Relaxed point defects in ZnMgGa2Al2Te2Se6 (Cmm2)

Each is one defect in a periodic cell, named by the atoms that it adds and removes. Nearby atoms may have rearranged, and its site needn't be the most stable one. Unless it was free, the lattice is the bulk crystal's, which may come from another functional.

One Ga vacancy (Al8Ga7Mg4Se24Te8Zn4, charge -2, atomic moments summing to 0.6 μB), relaxed in r2SCAN+rVV10:
55
Lattice="7.8382 -7.9446 0 -7.8382 -7.9446 0 0 0 -11.6076" pbc="T T T"
Zn -3.902 -11.896 -11.471
Zn -0.008 -7.967 -11.473
Zn 3.856 -11.9 -11.438
Zn -7.744 -7.946 -11.412
Te -2.186 -7.949 -10.064
Te 5.685 -7.931 -10.055
Te 1.766 -3.891 -10.051
Te 1.743 -12.108 -10.017
Te -1.755 -11.943 -10.03
Te 2.143 -7.998 -10.028
Te -1.768 -3.998 -10.046
Te -5.677 -7.662 -9.903
Ga 1.966 -10.104 -8.419
Ga -1.949 -9.934 -8.405
Ga -5.855 -9.765 -8.402
Ga 1.96 -5.944 -8.418
Ga -1.949 -1.989 -8.42
Ga -1.885 -13.925 -8.294
Ga -2.039 -5.964 -8.317
Se 0.025 -6.132 -6.981
Se -3.912 -5.795 -6.967
Se 3.884 -5.793 -6.966
Se -0.036 -14.104 -6.914
Se -3.903 -10.08 -6.936
Se 3.944 -10.093 -6.948
Se 0.019 -9.796 -6.949
Se 0.001 -1.844 -6.946
Mg -0.051 -12.005 -5.626
Mg -3.87 -7.86 -5.626
Mg 3.935 -7.931 -5.592
Mg -0.023 -4.002 -5.594
Se 2.043 -11.913 -4.077
Se -5.972 -7.949 -4.091
Se 1.856 -7.946 -4.059
Se -2.082 -3.958 -4.053
Se -2.097 -11.902 -4.044
Se -1.831 -7.953 -4.041
Se 5.992 -7.953 -4.041
Se 2.049 -3.97 -4.05
Al -1.949 -13.9 -2.676
Al -5.871 -9.91 -2.679
Al -1.956 -9.926 -2.656
Al 1.961 -9.946 -2.677
Al -5.874 -5.961 -2.702
Al -1.96 -5.956 -2.683
Al 1.966 -5.96 -2.671
Al -1.95 -1.982 -2.649
Se 0.014 -13.846 -1.27
Se 3.917 -9.858 -1.251
Se -3.916 -6.011 -1.274
Se 0.007 -5.897 -1.252
Se 0.009 -10.023 -1.246
Se -3.922 -9.834 -1.24
Se 3.925 -6.021 -1.247
Se 0.026 -2.039 -1.244

One Al vacancy (Al7Ga8Mg4Se24Te8Zn4, charge -2, atomic moments summing to 0.6 μB), relaxed in r2SCAN+rVV10:
55
Lattice="7.8382 -7.9446 0 -7.8382 -7.9446 0 0 0 -11.6076" pbc="T T T"
Zn -0.012 -7.935 -11.526
Zn 3.915 -3.973 -11.525
Te -1.738 -11.94 -10.094
Te 1.812 -11.919 -10.063
Te -5.754 -7.934 -10.054
Te -2.206 -7.934 -10.115
Te 2.129 -7.951 -10.026
Te 5.671 -7.965 -10.023
Te -1.798 -3.966 -10.028
Te 1.756 -3.959 -10.047
Ga -1.905 -13.91 -8.387
Ga 1.982 -9.959 -8.377
Ga -5.87 -9.909 -8.381
Ga -1.926 -9.908 -8.445
Ga -5.864 -5.952 -8.381
Ga -1.975 -5.973 -8.405
Ga 1.971 -5.946 -8.39
Ga -1.943 -2.004 -8.358
Se -3.875 -10.081 -6.98
Se 0.005 -9.781 -6.963
Se 0.003 -6.104 -6.951
Se 3.948 -5.804 -6.952
Se 0.027 -14.008 -6.909
Se 3.927 -10.1 -6.898
Se -3.906 -5.866 -6.918
Se 0.013 -1.82 -6.912
Mg 3.899 -7.942 -5.514
Mg 0.022 -3.965 -5.51
Mg 0.09 -11.867 -5.425
Mg -3.993 -7.996 -5.419
Se -6.09 -8.08 -4.11
Se 1.805 -7.893 -4.066
Se 2.11 -4.032 -4.05
Se -2.087 -11.913 -4.047
Se 2.14 -11.829 -4.023
Se -1.829 -7.942 -4.032
Se 5.971 -7.928 -4.031
Se -2.057 -3.976 -4.042
Al 1.949 -1.977 -2.756
Al -1.955 -9.927 -2.662
Al 1.98 -9.923 -2.737
Al 1.945 -5.962 -2.657
Al -1.959 -1.985 -2.662
Al -1.965 -13.894 -2.608
Al -2.008 -5.961 -2.585
Se 0.024 -9.995 -1.258
Se -3.934 -9.869 -1.267
Se -3.937 -6.051 -1.313
Se -0.074 -13.779 -1.231
Se 3.931 -9.808 -1.239
Se 3.878 -6.051 -1.228
Se 0.019 -5.861 -1.234
Se 0.002 -2.084 -1.246
Zn -3.88 -4.048 -0.053
Zn -0.047 -15.833 -0.011

One interstitial Se atom (Al8Ga8Mg4Se25Te8Zn4, charge -2), relaxed in r2SCAN+rVV10:
57
Lattice="7.8382 -7.9446 0 -7.8382 -7.9446 0 0 0 -11.6076" pbc="T T T"
Zn 0.046 -7.905 -11.503
Zn 7.789 -7.902 -11.517
Zn 3.911 -3.97 -11.545
Zn -3.918 -4.508 -11.176
Te -1.753 -11.877 -10.125
Te -5.699 -8.025 -10.081
Te -2.137 -8.015 -10.052
Te 5.643 -8.024 -10.092
Te 1.718 -3.933 -10.146
Te 1.707 -11.964 -9.995
Te 2.152 -8.022 -10.023
Te -1.727 -4.038 -9.954
Ga -1.929 -13.924 -8.538
Ga -5.858 -6.024 -8.451
Ga 1.937 -5.944 -8.516
Ga -1.911 -9.981 -8.351
Ga -1.948 -6.032 -8.393
Ga 1.927 -2.034 -8.375
Ga 1.98 -9.992 -8.299
Ga 5.846 -9.959 -8.332
Se 3.931 -5.622 -7.176
Se 0.031 -14.207 -7.109
Se 0.008 -6.231 -7.044
Se -3.918 -5.795 -6.973
Se -3.921 -10.033 -6.946
Se 3.929 -9.901 -6.864
Se -0.007 -1.991 -6.883
Se 0.005 -10.018 -6.846
Mg -3.93 -7.899 -5.524
Mg 3.912 -7.522 -5.515
Mg 0.085 -4.212 -5.46
Mg -0.175 -12.303 -5.403
Se 1.526 -7.221 -4.463
Se 6.322 -7.047 -4.525
Se -6.016 -7.908 -4.063
Se -1.839 -7.896 -4.063
Se -2.077 -4.136 -4.05
Se 2.032 -12.063 -4.038
Se -2.174 -11.628 -3.994
Se 2.118 -3.745 -4.013
Se 3.991 -8.874 -3.428
Al -1.983 -13.669 -2.724
Al 1.941 -5.786 -2.739
Al -5.887 -9.807 -2.631
Al -1.926 -9.773 -2.609
Al -5.919 -6.002 -2.611
Al -1.934 -6.011 -2.612
Al 2.273 -10.196 -2.503
Al -2.209 -2.307 -2.476
Se 0.129 -9.899 -1.325
Se 3.904 -6.008 -1.281
Se -0.081 -1.972 -1.321
Se -0.021 -13.753 -1.197
Se -3.916 -9.793 -1.189
Se -3.923 -6.271 -1.23
Se 0.002 -5.813 -1.191
Se 3.943 -10.413 -0.747

One interstitial Se atom (Al8Ga8Mg4Se25Te8Zn4, charge -1, atomic moments summing to 0.6 μB), relaxed in r2SCAN+rVV10:
57
Lattice="7.8382 -7.9446 0 -7.8382 -7.9446 0 0 0 -11.6076" pbc="T T T"
Zn 0.003 -7.981 -11.493
Zn 7.79 -7.897 -11.532
Zn 3.866 -4.006 -11.543
Zn -3.986 -4.418 -11.247
Te -1.812 -11.91 -10.085
Te 5.647 -7.955 -10.064
Te 2.147 -7.948 -10.052
Te 1.68 -3.949 -10.117
Te 1.648 -11.967 -10.016
Te -5.727 -7.957 -10.042
Te -2.17 -7.962 -10.037
Te -1.78 -4.054 -9.96
Ga 1.923 -5.923 -8.463
Ga -1.985 -9.959 -8.389
Ga 1.955 -9.945 -8.4
Ga 5.826 -9.94 -8.384
Ga -5.854 -5.965 -8.383
Ga 5.874 -5.952 -8.419
Ga 1.917 -2.01 -8.4
Ga -1.923 -6.026 -8.319
Se 3.867 -5.697 -7.056
Se 0.022 -14.013 -6.971
Se -0.014 -9.789 -6.957
Se -3.958 -10.072 -6.948
Se 3.887 -10.02 -6.921
Se 0.046 -6.132 -6.913
Se -3.899 -5.8 -6.913
Se -0.042 -1.847 -6.933
Mg 3.849 -7.777 -5.593
Mg -0.005 -11.904 -5.482
Mg -3.964 -7.945 -5.526
Mg -0.026 -3.987 -5.509
Se 6.276 -7.161 -4.69
Se 1.584 -7.786 -4.174
Se -2.123 -11.672 -4.076
Se -1.875 -7.97 -4.062
Se 2.105 -11.894 -4.026
Se -6.033 -7.938 -4.049
Se -2.093 -4.185 -3.993
Se 2.064 -3.921 -4.046
Se 4.557 -8.79 -3.334
Al -1.984 -13.728 -2.841
Al 1.93 -13.873 -2.667
Al -5.847 -9.902 -2.659
Al 2.266 -9.784 -2.71
Al 1.896 -5.938 -2.711
Al -1.887 -9.853 -2.597
Al -1.958 -6.1 -2.611
Al -2.043 -2.491 -2.307
Se -0.064 -13.794 -1.301
Se 0.145 -9.962 -1.301
Se 3.915 -6.015 -1.344
Se -3.898 -9.846 -1.212
Se -3.964 -6.249 -1.239
Se -0.02 -5.88 -1.191
Se 0.054 -2.067 -1.211
Se 3.877 -10.29 -0.812

One interstitial Te atom (Al8Ga8Mg4Se24Te9Zn4, charge -2), loosely relaxed in r2SCAN+rVV10:
57
Lattice="7.8382 -7.9446 0 -7.8382 -7.9446 0 0 0 -11.6076" pbc="T T T"
Zn -0.056 -7.803 -11.52
Zn -0.059 -0.107 -11.513
Zn -3.776 -11.883 -11.447
Zn 3.931 -11.869 -11.358
Te 1.922 -13.265 -10.287
Te 2.141 -7.445 -10.251
Te 1.967 -10.356 -10.207
Te -5.717 -8.255 -10.193
Te -2.222 -7.909 -10.059
Te 5.597 -7.931 -10.059
Te 1.85 -3.942 -10.055
Te -1.547 -11.886 -10.032
Te -1.699 -3.938 -9.995
Ga -1.881 -13.891 -8.402
Ga -1.899 -9.895 -8.385
Ga 5.914 -9.873 -8.359
Ga -1.921 -5.956 -8.374
Ga 1.961 -2 -8.375
Ga 1.973 -5.854 -8.337
Ga 1.975 -13.07 -7.743
Ga 1.96 -10.668 -7.692
Se -3.884 -10.128 -6.964
Se 3.977 -5.715 -6.96
Se 0.045 -6.086 -6.907
Se 0.045 -1.811 -6.905
Se -0.047 -14.151 -6.811
Se -0.086 -9.622 -6.77
Se -3.721 -5.835 -6.775
Se 4.132 -10.003 -6.748
Mg -0.068 -11.895 -5.601
Mg -3.917 -8.023 -5.579
Mg 3.928 -7.819 -5.566
Mg 0.006 -3.945 -5.556
Se -2.121 -3.947 -4.2
Se -2.123 -11.894 -4.122
Se 2.012 -11.897 -4.07
Se -5.985 -7.955 -4.078
Se -1.822 -7.944 -4.147
Se 1.853 -7.884 -4.076
Se 6.029 -7.903 -4.147
Se 2.1 -3.946 -4.079
Al -1.95 -13.881 -2.771
Al -1.955 -9.908 -2.764
Al 5.885 -9.922 -2.825
Al -1.964 -5.924 -2.832
Al -5.864 -9.924 -2.669
Al 1.972 -9.893 -2.706
Al -5.862 -5.955 -2.696
Al 1.969 -5.911 -2.669
Se 3.983 -9.867 -1.375
Se -3.85 -5.974 -1.377
Se -0.059 -5.797 -1.375
Se -0.046 -2.105 -1.361
Se -0.033 -13.898 -1.345
Se -0.027 -9.902 -1.342
Se -3.866 -9.849 -1.295
Se 3.979 -5.974 -1.308

One interstitial Te atom (Al8Ga8Mg4Se24Te9Zn4, charge -1, atomic moments summing to 0.6 μB), loosely relaxed in r2SCAN+rVV10:
57
Lattice="7.8382 -7.9446 0 -7.8382 -7.9446 0 0 0 -11.6076" pbc="T T T"
Zn 7.741 -8.039 -11.599
Zn -0.091 -7.804 -11.597
Zn -3.767 -11.883 -11.472
Zn 3.868 -11.891 -11.356
Te -5.689 -8.274 -10.344
Te 2.152 -7.524 -10.339
Te 1.914 -13.396 -10.164
Te 1.934 -10.334 -10.127
Te -2.193 -7.913 -10.052
Te 5.636 -7.915 -10.059
Te 1.847 -3.927 -10.089
Te -1.553 -11.886 -10.034
Te -1.74 -3.94 -10.014
Ga -1.856 -13.88 -8.39
Ga -5.849 -9.914 -8.389
Ga -1.858 -9.895 -8.383
Ga 5.921 -9.874 -8.381
Ga -1.915 -5.948 -8.378
Ga 1.99 -5.883 -8.383
Ga 1.99 -13.077 -7.629
Ga 1.987 -10.675 -7.611
Se -3.874 -10.104 -6.991
Se 3.972 -5.717 -6.99
Se 0.069 -6.083 -6.941
Se 0.066 -1.791 -6.945
Se -0.056 -14.148 -6.758
Se 4.164 -9.989 -6.737
Se -0.068 -9.621 -6.742
Se -3.68 -5.835 -6.741
Mg -0.091 -11.89 -5.557
Mg -3.912 -8.024 -5.551
Mg 3.93 -7.798 -5.552
Mg 0.009 -3.936 -5.579
Se -2.116 -3.942 -4.194
Se -2.154 -11.89 -4.116
Se 2.013 -11.891 -4.07
Se -5.998 -7.953 -4.08
Se -1.818 -7.93 -4.121
Se 1.845 -7.882 -4.078
Se 6.021 -7.9 -4.119
Se 2.096 -3.945 -4.1
Al -1.957 -13.871 -2.757
Al -1.956 -9.906 -2.761
Al 5.863 -9.924 -2.809
Al -1.976 -5.909 -2.812
Al -5.87 -9.932 -2.688
Al 1.972 -9.887 -2.707
Al -5.869 -5.951 -2.706
Al 1.966 -5.903 -2.686
Se 3.963 -9.869 -1.352
Se -3.875 -5.969 -1.356
Se -0.054 -5.776 -1.37
Se -0.051 -2.121 -1.369
Se -0.029 -13.863 -1.338
Se -0.026 -9.921 -1.34
Se -3.872 -9.849 -1.308
Se 3.966 -5.978 -1.306

One interstitial Mg atom (Al8Ga8Mg5Se24Te8Zn4, charge +2), relaxed in r2SCAN+rVV10:
57
Lattice="7.8382 -7.9446 0 -7.8382 -7.9446 0 0 0 -11.6076" pbc="T T T"
Zn -3.892 -11.909 -11.508
Zn -7.827 -7.945 -11.521
Zn 0.01 -7.946 -11.502
Zn -3.89 -3.986 -11.509
Te -1.727 -11.924 -10.081
Te 1.765 -11.922 -10.107
Te -5.664 -7.946 -10.076
Te -2.173 -7.945 -10.099
Te 2.181 -7.948 -10.076
Te 5.679 -7.948 -10.089
Te -1.725 -3.971 -10.082
Te 1.765 -3.973 -10.103
Ga 2.115 -9.961 -8.473
Ga -2.048 -9.944 -8.476
Ga -2.047 -5.948 -8.474
Ga 2.116 -5.935 -8.473
Ga -1.899 -13.918 -8.43
Ga -5.868 -9.935 -8.436
Ga -5.868 -5.958 -8.436
Ga -1.9 -1.978 -8.431
Se 0.032 -9.965 -7.062
Se 0.033 -5.929 -7.061
Se 0.041 -14.105 -6.969
Se -3.916 -10.123 -6.957
Se 3.988 -10.119 -6.952
Se -3.916 -5.772 -6.956
Se 3.988 -5.775 -6.951
Se 0.041 -1.789 -6.97
Mg -4.034 -7.947 -5.647
Mg 4.095 -7.947 -5.634
Mg 0.035 -12.037 -5.502
Mg 0.044 -7.947 -5.54
Mg 0.036 -3.856 -5.502
Se -2.083 -11.945 -4.091
Se 2.141 -11.942 -4.066
Se -6.015 -7.948 -4.059
Se 2.142 -3.952 -4.067
Se -2.083 -3.95 -4.093
Se -1.981 -7.946 -4.015
Se 2.055 -7.947 -3.998
Se 6.078 -7.948 -4.041
Al -1.915 -13.914 -2.668
Al -1.944 -10.03 -2.65
Al -5.85 -9.916 -2.665
Al -5.849 -5.978 -2.666
Al -1.917 -1.982 -2.667
Al 2.024 -10.029 -2.627
Al -1.946 -5.863 -2.649
Al 2.024 -5.864 -2.628
Se 0.034 -10.001 -1.28
Se 0.033 -5.892 -1.281
Se 0.038 -13.809 -1.245
Se 3.966 -9.851 -1.234
Se -3.88 -9.84 -1.25
Se -3.881 -6.056 -1.248
Se 3.968 -6.043 -1.236
Se 0.037 -2.082 -1.246

One interstitial Mg atom (Al8Ga8Mg5Se24Te8Zn4, charge +1, atomic moments summing to 0.5 μB), relaxed in r2SCAN+rVV10:
57
Lattice="7.8382 -7.9446 0 -7.8382 -7.9446 0 0 0 -11.6076" pbc="T T T"
Zn -3.898 -11.916 -11.49
Zn -7.794 -7.948 -11.527
Zn 0.047 -7.946 -11.482
Zn -3.898 -3.977 -11.49
Te 2.256 -7.947 -10.169
Te -1.729 -11.915 -10.07
Te 1.756 -11.903 -10.135
Te -5.647 -7.946 -10.078
Te -2.144 -7.947 -10.083
Te 5.722 -7.947 -10.085
Te -1.727 -3.977 -10.07
Te 1.757 -3.991 -10.133
Ga 1.959 -13.879 -8.452
Ga 2.133 -9.924 -8.476
Ga 2.132 -5.971 -8.477
Ga 1.959 -2.013 -8.452
Ga -1.881 -13.915 -8.417
Ga -2.053 -9.944 -8.441
Ga -2.053 -5.948 -8.443
Ga -1.88 -1.979 -8.416
Se 0.047 -14.103 -6.955
Se 0.002 -9.959 -7.032
Se 0.003 -5.935 -7.034
Se 0.048 -1.79 -6.954
Se -3.935 -10.125 -6.949
Se 4.05 -10.128 -6.933
Se -3.934 -5.769 -6.949
Se 4.048 -5.768 -6.934
Mg -4.049 -7.947 -5.662
Mg 4.13 -7.948 -5.656
Mg 0.002 -12.027 -5.502
Mg 0.014 -7.947 -5.529
Mg 0.003 -3.868 -5.503
Se -2.102 -11.95 -4.086
Se 2.118 -11.941 -4.073
Se 2.118 -3.953 -4.073
Se -2.102 -3.944 -4.087
Se -6.011 -7.947 -4.048
Se -2.008 -7.947 -4.017
Se 2.066 -7.947 -4.019
Se 6.087 -7.947 -4.04
Al -1.924 -13.915 -2.669
Al -1.956 -10.028 -2.66
Al -5.853 -9.924 -2.662
Al -5.854 -5.97 -2.662
Al -1.957 -5.867 -2.66
Al -1.925 -1.979 -2.669
Al 2.019 -10.021 -2.639
Al 2.019 -5.874 -2.639
Se 0.026 -9.989 -1.303
Se 0.025 -5.904 -1.304
Se 0.032 -2.09 -1.25
Se 0.032 -13.805 -1.249
Se -3.886 -9.851 -1.247
Se 3.96 -9.851 -1.238
Se -3.886 -6.043 -1.247
Se 3.96 -6.043 -1.238

One interstitial Zn atom (Al8Ga8Mg4Se24Te8Zn5, charge +2), relaxed in r2SCAN+rVV10:
57
Lattice="7.8382 -7.9446 0 -7.8382 -7.9446 0 0 0 -11.6076" pbc="T T T"
Zn 3.916 -11.918 -11.483
Zn -0.001 -7.947 -11.484
Zn 3.918 -3.973 -11.491
Zn 0 0.001 -11.483
Te 1.723 -11.916 -10.078
Te 5.653 -7.954 -10.067
Te -2.184 -7.942 -10.064
Te 1.738 -3.975 -10.068
Te -1.765 -11.922 -10.045
Te 2.159 -7.952 -10.041
Te -5.677 -7.94 -10.041
Te -1.761 -3.976 -10.044
Ga 1.841 -13.899 -8.436
Ga -5.854 -9.945 -8.404
Ga -1.976 -9.931 -8.408
Ga 1.851 -9.937 -8.432
Ga -1.852 -5.975 -8.425
Ga 1.976 -5.95 -8.403
Ga 5.854 -5.967 -8.405
Ga -1.84 -1.974 -8.431
Se 3.921 -9.967 -6.99
Se -3.928 -5.926 -6.987
Se -0.032 -14.095 -6.93
Se -3.911 -10.12 -6.944
Se -0.026 -9.743 -6.93
Se 0.032 -6.148 -6.922
Se 3.919 -5.775 -6.943
Se 0.038 -1.801 -6.922
Mg -0.132 -11.919 -5.625
Mg 0.125 -3.974 -5.61
Mg -3.925 -8.045 -5.481
Mg 3.914 -7.85 -5.481
Zn -3.92 -3.973 -5.51
Se -6.038 -7.976 -4.068
Se 1.8 -7.918 -4.068
Se -2.117 -11.918 -4.042
Se 1.951 -11.919 -4.034
Se -1.819 -7.974 -4.05
Se 6.019 -7.919 -4.049
Se -1.962 -3.974 -4.026
Se 2.109 -3.974 -4.02
Al -1.968 -13.886 -2.644
Al -1.966 -9.951 -2.643
Al 1.947 -9.839 -2.64
Al 5.895 -9.841 -2.627
Al -5.889 -6.054 -2.641
Al -1.942 -6.052 -2.628
Al 1.971 -5.951 -2.642
Al 1.969 -1.997 -2.641
Se 3.919 -9.864 -1.264
Se -3.918 -6.029 -1.264
Se 0.009 -13.815 -1.237
Se 0.009 -10.024 -1.235
Se -3.914 -9.834 -1.217
Se 3.924 -6.057 -1.216
Se 0.002 -5.87 -1.229
Se 0.002 -2.078 -1.227

One interstitial Zn atom (Al8Ga8Mg4Se24Te8Zn5, charge +1, atomic moments summing to 0.6 μB), relaxed in r2SCAN+rVV10:
57
Lattice="7.8382 -7.9446 0 -7.8382 -7.9446 0 0 0 -11.6076" pbc="T T T"
Zn -7.833 -7.943 -11.475
Zn 0.005 -7.948 -11.475
Zn -3.918 -3.973 -11.459
Zn 3.918 -3.973 -11.493
Te -1.763 -11.919 -10.056
Te 5.658 -7.967 -10.108
Te -2.181 -7.927 -10.109
Te -1.705 -3.976 -10.148
Te 1.76 -3.975 -10.051
Te 1.734 -11.919 -10.048
Te 2.168 -7.961 -10.029
Te -5.672 -7.932 -10.028
Ga 1.842 -13.903 -8.392
Ga -5.835 -9.941 -8.385
Ga -1.992 -9.905 -8.43
Ga 1.842 -9.935 -8.393
Ga 2 -5.954 -8.386
Ga 5.844 -5.988 -8.429
Ga -1.841 -5.939 -8.44
Ga -1.838 -2.012 -8.44
Se -0.054 -14.097 -6.923
Se -3.901 -10.116 -6.927
Se 3.881 -9.973 -6.948
Se -0.053 -9.741 -6.923
Se 0.084 -6.154 -6.912
Se -3.958 -5.92 -6.947
Se 3.934 -5.779 -6.927
Se 0.088 -1.796 -6.912
Mg -0.147 -11.919 -5.639
Mg 0.148 -3.975 -5.636
Zn 3.901 -11.918 -5.481
Mg -3.946 -8.035 -5.477
Mg 3.892 -7.859 -5.477
Se -6.055 -7.98 -4.072
Se -1.83 -7.972 -4.051
Se 1.783 -7.914 -4.072
Se 6.008 -7.922 -4.051
Se -2.112 -11.919 -4.025
Se 1.932 -11.919 -4.038
Se -1.944 -3.974 -4.03
Se 2.115 -3.975 -4.026
Al 1.939 -9.842 -2.655
Al -5.898 -6.052 -2.655
Al 1.963 -5.951 -2.652
Al 1.962 -1.998 -2.652
Al -1.965 -13.895 -2.636
Al -1.965 -9.943 -2.637
Al 5.895 -9.846 -2.628
Al -1.944 -6.047 -2.628
Se 3.908 -9.876 -1.284
Se -3.929 -6.017 -1.283
Se 0.012 -13.816 -1.236
Se 0.012 -10.021 -1.235
Se -3.923 -9.835 -1.227
Se 3.916 -6.056 -1.226
Se 0.004 -5.869 -1.229
Se 0.004 -2.079 -1.229

One interstitial Ga atom (Al8Ga9Mg4Se24Te8Zn4, charge +3), relaxed in r2SCAN+rVV10:
57
Lattice="7.8382 -7.9446 0 -7.8382 -7.9446 0 0 0 -11.6076" pbc="T T T"
Ga 3.915 -7.947 -11.5
Zn -3.949 -11.791 -11.415
Zn -3.952 -4.104 -11.415
Te -1.759 -11.896 -10.086
Te 1.68 -11.95 -10.109
Te -5.668 -7.947 -10.056
Te -2.212 -7.946 -10.094
Te -1.76 -3.997 -10.086
Te 1.681 -3.944 -10.11
Te 1.821 -7.946 -9.99
Te 6 -7.947 -9.976
Ga 1.958 -10.085 -8.361
Ga -1.967 -9.91 -8.412
Ga -5.882 -5.965 -8.403
Ga -1.968 -5.983 -8.412
Ga 1.958 -5.809 -8.361
Ga 1.956 -1.985 -8.403
Ga -1.966 -13.762 -8.337
Ga -1.967 -2.132 -8.336
Se -3.919 -10.114 -6.97
Se 0.008 -9.754 -6.968
Se 0.007 -6.138 -6.968
Se -3.919 -5.778 -6.969
Se -0.01 -14.079 -6.948
Se 3.908 -10.103 -6.944
Se 3.909 -5.79 -6.945
Se -0.01 -1.815 -6.948
Mg -0.022 -11.909 -5.572
Mg -3.944 -7.946 -5.601
Mg 3.888 -7.946 -5.57
Mg -0.022 -3.985 -5.572
Se -2.137 -11.94 -4.111
Se 2.086 -11.894 -4.096
Se -6.038 -7.947 -4.117
Se -1.861 -7.947 -4.102
Se 1.771 -7.946 -4.127
Se 5.994 -7.947 -4.105
Se -2.137 -3.952 -4.111
Se 2.086 -3.999 -4.097
Al -1.867 -13.908 -2.761
Al 1.816 -9.921 -2.765
Al 1.816 -5.972 -2.765
Al -1.867 -1.985 -2.761
Al -5.871 -9.933 -2.738
Al -2.014 -9.936 -2.737
Al -5.871 -5.96 -2.738
Al -2.014 -5.957 -2.737
Se 0.022 -13.776 -1.284
Se -0.062 -10.063 -1.286
Se 3.894 -9.941 -1.331
Se -3.941 -9.843 -1.287
Se -3.941 -6.051 -1.287
Se 3.894 -5.953 -1.331
Se -0.062 -5.829 -1.287
Se 0.022 -2.116 -1.284
Zn -7.651 -7.946 -0.113
Zn -0.198 -7.945 -0.113

One interstitial Ga atom (Al8Ga9Mg4Se24Te8Zn4, charge +1), relaxed in r2SCAN+rVV10:
57
Lattice="7.8382 -7.9446 0 -7.8382 -7.9446 0 0 0 -11.6076" pbc="T T T"
Zn -3.919 -11.912 -11.477
Zn -7.828 -7.938 -11.463
Zn -0.007 -7.943 -11.469
Zn -3.924 -3.976 -11.466
Te 1.726 -11.943 -10.075
Te 2.163 -7.938 -10.06
Te 5.655 -7.933 -10.102
Te -1.74 -4.017 -10.076
Te 1.748 -3.954 -10.05
Te -1.762 -11.904 -10.034
Te -5.669 -7.931 -10.023
Te -2.181 -7.942 -10.04
Ga 1.868 -9.939 -8.464
Ga -1.831 -1.983 -8.511
Ga 1.965 -13.892 -8.372
Ga -5.836 -9.925 -8.384
Ga -1.967 -9.92 -8.382
Ga -1.956 -5.962 -8.373
Ga 1.969 -5.952 -8.406
Ga 5.877 -5.968 -8.41
Se 3.957 -9.934 -7.12
Se 3.928 -5.763 -6.954
Se -0.007 -14.096 -6.947
Se -3.901 -10.07 -6.908
Se 0.006 -9.753 -6.923
Se 0.019 -6.139 -6.943
Se -3.911 -5.744 -6.909
Se 0.02 -1.805 -6.949
Mg -0.134 -11.938 -5.629
Mg 0.109 -3.975 -5.632
Mg -3.924 -7.914 -5.537
Mg 3.904 -7.844 -5.483
Ga 3.878 -10.602 -4.604
Se -6.027 -7.984 -4.069
Se 1.763 -7.848 -4.05
Se 1.845 -12.009 -3.953
Se -2.127 -11.904 -4.035
Se -1.836 -7.969 -4.047
Se 6.041 -7.871 -4.036
Se -1.89 -4.025 -3.972
Se 2.098 -3.957 -4.027
Al 1.972 -9.829 -2.664
Al -1.959 -13.863 -2.628
Al -5.863 -9.935 -2.646
Al -1.965 -9.937 -2.643
Al 5.894 -9.832 -2.623
Al -5.915 -6.097 -2.601
Al -1.944 -6.07 -2.599
Al 1.941 -5.913 -2.628
Se -0.003 -13.817 -1.192
Se 0.016 -9.987 -1.242
Se 3.923 -9.859 -1.216
Se -3.913 -9.839 -1.216
Se -3.927 -6.04 -1.242
Se 3.913 -6.032 -1.221
Se -0.009 -5.86 -1.189
Se 0.015 -2.05 -1.221

One interstitial Ga atom (Al8Ga9Mg4Se24Te8Zn4, charge +2, atomic moments summing to 0.7 μB), relaxed in r2SCAN+rVV10:
57
Lattice="7.8382 -7.9446 0 -7.8382 -7.9446 0 0 0 -11.6076" pbc="T T T"
Zn -0.002 -15.878 -11.468
Zn -3.92 -11.896 -11.471
Zn 3.921 -11.897 -11.46
Zn -0.015 -7.9 -11.468
Te 1.737 -11.886 -10.05
Te -2.187 -7.923 -10.062
Te 5.657 -7.904 -10.071
Te -1.759 -11.887 -10.025
Te -5.671 -7.916 -10.04
Te 2.159 -7.904 -10.043
Te -1.745 -3.939 -10.041
Te 1.746 -3.936 -10.044
Ga -1.786 -1.913 -8.455
Ga -1.963 -13.877 -8.388
Ga 1.85 -13.886 -8.427
Ga -5.827 -9.907 -8.386
Ga -1.958 -9.895 -8.385
Ga 1.86 -9.885 -8.433
Ga -1.803 -5.961 -8.448
Ga 2.003 -5.913 -8.386
Se 3.975 -9.829 -7.05
Se -3.877 -5.98 -7.041
Se -0.014 -14.057 -6.902
Se -3.892 -10.094 -6.923
Se -0.003 -9.713 -6.906
Se 0.055 -6.119 -6.912
Se 3.94 -5.723 -6.925
Se 0.063 -1.757 -6.911
Mg -0.157 -11.884 -5.587
Mg 0.122 -3.938 -5.61
Ga 3.792 -11.87 -5.528
Mg -3.92 -8.031 -5.447
Mg 3.919 -7.784 -5.445
Se -2.147 -11.887 -4.005
Se -6.039 -7.935 -4.034
Se -1.81 -7.943 -4.024
Se 1.801 -7.899 -4.034
Se 6.028 -7.886 -4.025
Se -1.952 -3.938 -3.999
Se 2.102 -3.943 -4.011
Se 1.817 -11.89 -3.857
Al -1.968 -13.858 -2.613
Al -5.875 -9.915 -2.626
Al -1.973 -9.915 -2.613
Al 1.922 -9.789 -2.555
Al 5.893 -9.806 -2.6
Al -5.913 -6.046 -2.557
Al -1.945 -6.021 -2.605
Al 1.963 -5.917 -2.627
Se -0.014 -13.796 -1.174
Se -0.019 -9.981 -1.174
Se -3.926 -9.812 -1.197
Se 3.925 -9.832 -1.224
Se -3.911 -6.009 -1.226
Se 3.914 -6.026 -1.201
Se 0 -5.827 -1.211
Se 0.002 -2.06 -1.207
